Relaxed structures: P63mc ZnO(10-10) on Pnma NdBO3(101)

3 cells of ZnO(10-10) on 1 of NdBO3(101), with [0001] along [010]; the film is strained by +1.9% and −3.1% in the plane and +0.5% along its normal. The learned potential PET-MAD placed the film on the substrate, for up to three pairs of terminations. DFT then relaxed up to 6 Å on each side of the interface, with the rest of the substrate held and the rest of the film rigid, and the same atoms of each slab alone.

The interface (16 B, 16 Nd, 96 O and 48 Zn atoms), relaxed in r2SCAN+rVV10:
176
Lattice="5.0397 0 0 0 9.882 0 0 0 53.76" pbc="T T F"
O 2.561 9.73 6.767
O 4.987 9.722 6.762
B 3.777 0.336 7.135
Nd 1.255 1.925 7.281
O 0.081 4.059 7.618
O 2.432 4.036 7.65
O 3.784 1.481 7.937
B 1.257 4.675 7.917
Nd 1.258 8.095 7.911
O 3.779 7.421 8.441
O 1.262 5.838 8.669
Nd 3.778 5.14 9.364
B 3.779 8.417 9.377
O 1.262 1.739 9.591
O 2.603 8.977 9.803
O 4.958 8.975 9.801
B 1.262 2.937 10.282
Nd 3.782 1.344 10.371
O 0.081 3.482 10.686
O 2.442 3.475 10.7
O 2.6 6.395 11.497
O 4.957 6.393 11.496
B 3.779 6.934 11.934
Nd 1.26 8.481 11.857
O 0.076 0.837 12.397
O 2.443 0.837 12.397
Nd 1.26 4.672 12.687
O 3.78 8.085 12.7
B 1.26 1.421 12.778
O 3.78 4.05 13.339
O 1.26 2.479 13.643
B 3.78 5.109 14.204
Nd 3.78 1.858 14.296
O 1.26 8.326 14.282
O 2.596 5.692 14.586
O 4.963 5.692 14.586
B 1.26 9.496 14.989
Nd 3.78 7.92 15.087
O 0.076 0.17 15.41
O 2.443 0.17 15.41
O 2.596 3.077 16.226
O 4.963 3.077 16.226
Nd 1.26 5.209 16.55
B 3.78 3.633 16.648
O 0.076 7.437 17.051
O 2.443 7.437 17.051
Nd 1.26 1.39 17.341
O 3.78 4.803 17.355
B 1.26 8.02 17.433
O 3.78 0.768 17.994
O 1.26 9.079 18.297
B 3.78 1.827 18.858
O 1.26 5.044 18.936
Nd 3.78 8.457 18.95
O 2.596 2.41 19.24
O 4.963 2.41 19.24
Nd 3.764 4.649 19.729
B 1.257 6.209 19.651
O 2.446 6.746 20.086
O 0.083 6.782 20.061
O 4.999 9.645 20.79
O 2.642 9.66 21.038
Nd 1.282 1.892 21.202
B 3.871 0.322 21.33
O 0.092 4.316 21.603
O 2.429 4.083 21.802
O 3.962 1.514 22.001
Nd 1.253 7.94 22.054
B 1.269 4.736 22.152
O 3.705 7.198 22.757
O 1.276 5.727 23.109
O 1.587 1.406 23.627
Nd 3.851 5.01 23.589
B 3.742 8.288 23.587
O 4.875 9.043 23.586
O 0.203 3.234 24.039
B 1.428 2.684 24.111
O 2.585 8.72 24.212
Nd 3.988 1.175 24.378
O 2.499 3.259 24.774
Zn 1.605 8.962 25.895
O 4.562 5.65 25.976
O 4.763 9.095 26.27
Zn 1.385 5.669 26.394
O 4.739 2.276 26.492
Zn 1.623 2.488 26.562
Zn 4.121 7.388 26.908
O 2.245 0.707 27.035
O 2.143 7.328 26.976
Zn 4.12 4.031 27.073
O 2.167 4.184 27.309
Zn 4.202 0.637 27.403
O 4.689 7.314 28.872
Zn 1.631 7.366 28.896
Zn 1.682 0.706 28.976
O 4.687 4.077 29.008
O 4.772 0.72 29.222
Zn 1.61 4.084 29.172
O 2.197 2.375 29.914
Zn 4.173 2.433 29.936
Zn 4.158 5.734 29.909
O 2.184 5.777 29.941
O 2.204 8.948 29.906
Zn 4.179 8.881 29.941
Zn 1.649 2.393 31.811
O 4.714 2.397 31.816
Zn 1.649 5.687 31.811
O 4.714 5.691 31.816
Zn 1.649 8.981 31.811
O 4.714 8.985 31.816
O 2.194 0.748 32.735
Zn 4.169 0.747 32.74
O 2.194 4.042 32.735
Zn 4.169 4.041 32.74
O 2.194 7.336 32.735
Zn 4.169 7.335 32.74
Zn 1.649 0.746 34.624
O 4.714 0.75 34.629
Zn 1.649 4.04 34.624
O 4.714 4.044 34.629
Zn 1.649 7.334 34.624
O 4.714 7.337 34.629
O 2.194 2.395 35.548
O 2.194 5.689 35.548
O 2.194 8.983 35.548
Zn 4.169 2.394 35.553
Zn 4.169 5.688 35.553
Zn 4.169 8.982 35.553
Zn 1.649 2.393 37.438
O 4.714 2.397 37.443
Zn 1.649 5.687 37.438
O 4.714 5.691 37.443
Zn 1.649 8.981 37.438
O 4.714 8.985 37.443
O 2.194 0.748 38.361
Zn 4.169 0.747 38.366
O 2.194 4.042 38.361
Zn 4.169 4.041 38.366
O 2.194 7.336 38.361
Zn 4.169 7.335 38.366
Zn 1.649 0.746 40.251
O 4.714 0.75 40.256
Zn 1.649 4.04 40.251
O 4.714 4.044 40.256
Zn 1.649 7.334 40.251
O 4.714 7.337 40.256
O 2.194 2.395 41.175
Zn 4.169 2.394 41.18
O 2.194 5.689 41.175
Zn 4.169 5.688 41.18
O 2.194 8.983 41.175
Zn 4.169 8.982 41.18
Zn 1.669 2.396 43.081
O 4.729 2.398 43.057
Zn 1.669 5.69 43.081
O 4.729 5.692 43.057
Zn 1.669 8.984 43.081
O 4.729 8.986 43.057
Zn 4.161 0.751 43.927
Zn 4.161 4.045 43.927
Zn 4.161 7.339 43.927
O 2.198 0.75 43.99
O 2.198 4.044 43.99
O 2.198 7.338 43.99
O 4.728 0.754 45.845
O 4.728 4.048 45.845
O 4.728 7.342 45.845
Zn 1.65 0.753 45.959
Zn 1.65 4.047 45.959
Zn 1.65 7.341 45.959
Zn 4 2.401 46.463
Zn 4 5.694 46.463
Zn 4 8.989 46.463
O 2.176 2.4 46.766
O 2.176 5.694 46.766
O 2.176 8.988 46.766

The strained slab of P63mc ZnO(10-10) alone (48 O and 48 Zn atoms), relaxed in r2SCAN+rVV10:
96
Lattice="5.0397 0 0 0 9.882 0 0 0 33.6" pbc="T T F"
O 4.838 2.391 6.529
O 4.838 5.685 6.53
O 4.838 8.979 6.529
Zn 1.622 2.391 6.834
Zn 1.622 5.685 6.834
Zn 1.622 8.98 6.834
Zn 4.312 0.744 7.336
Zn 4.311 4.038 7.336
Zn 4.311 7.332 7.336
O 2.349 0.745 7.452
O 2.349 4.038 7.452
O 2.349 7.332 7.452
O 4.858 0.741 9.305
O 4.859 4.034 9.304
O 4.858 7.328 9.304
Zn 1.78 0.741 9.37
Zn 1.779 4.035 9.37
Zn 1.78 7.329 9.37
O 2.349 2.389 10.239
Zn 4.328 2.387 10.215
O 2.349 5.683 10.239
Zn 4.329 5.681 10.215
O 2.348 8.977 10.239
Zn 4.329 8.975 10.215
Zn 1.79 2.384 12.116
O 4.855 2.388 12.121
Zn 1.79 5.678 12.116
O 4.855 5.682 12.121
Zn 1.79 8.972 12.116
O 4.855 8.976 12.121
O 2.335 0.74 13.04
Zn 4.31 0.738 13.044
O 2.335 4.034 13.04
Zn 4.31 4.032 13.044
O 2.335 7.327 13.04
Zn 4.31 7.326 13.044
Zn 1.79 0.737 14.929
O 4.855 0.741 14.934
Zn 1.79 4.031 14.929
O 4.855 4.035 14.934
Zn 1.79 7.325 14.929
O 4.855 7.329 14.934
O 2.335 2.386 15.853
Zn 4.31 2.385 15.858
O 2.335 5.681 15.853
Zn 4.31 5.679 15.858
O 2.335 8.975 15.853
Zn 4.31 8.973 15.858
Zn 1.79 2.384 17.742
O 4.855 2.388 17.747
Zn 1.79 5.678 17.742
O 4.855 5.682 17.747
Zn 1.79 8.972 17.742
O 4.855 8.976 17.747
O 2.335 0.74 18.666
Zn 4.31 0.738 18.671
O 2.335 4.034 18.666
Zn 4.31 4.032 18.671
O 2.335 7.327 18.666
Zn 4.31 7.326 18.671
Zn 1.79 0.737 20.556
O 4.855 0.741 20.561
Zn 1.79 4.031 20.556
O 4.855 4.035 20.561
Zn 1.79 7.325 20.556
O 4.855 7.329 20.561
O 2.335 2.386 21.48
Zn 4.31 2.385 21.485
O 2.335 5.681 21.48
Zn 4.31 5.679 21.485
O 2.335 8.975 21.48
Zn 4.31 8.973 21.485
Zn 1.81 2.387 23.386
O 4.87 2.389 23.361
Zn 1.81 5.681 23.386
O 4.87 5.684 23.361
Zn 1.81 8.975 23.386
O 4.87 8.977 23.361
Zn 4.302 0.742 24.231
Zn 4.302 4.036 24.231
Zn 4.302 7.33 24.231
O 2.339 0.741 24.295
O 2.339 4.035 24.295
O 2.339 7.329 24.295
O 4.868 0.745 26.149
O 4.868 4.039 26.149
O 4.868 7.333 26.149
Zn 1.791 0.744 26.264
Zn 1.791 4.038 26.264
Zn 1.791 7.332 26.264
Zn 4.141 2.392 26.768
Zn 4.141 5.686 26.768
Zn 4.141 8.98 26.768
O 2.317 2.391 27.071
O 2.317 5.685 27.071
O 2.317 8.979 27.071
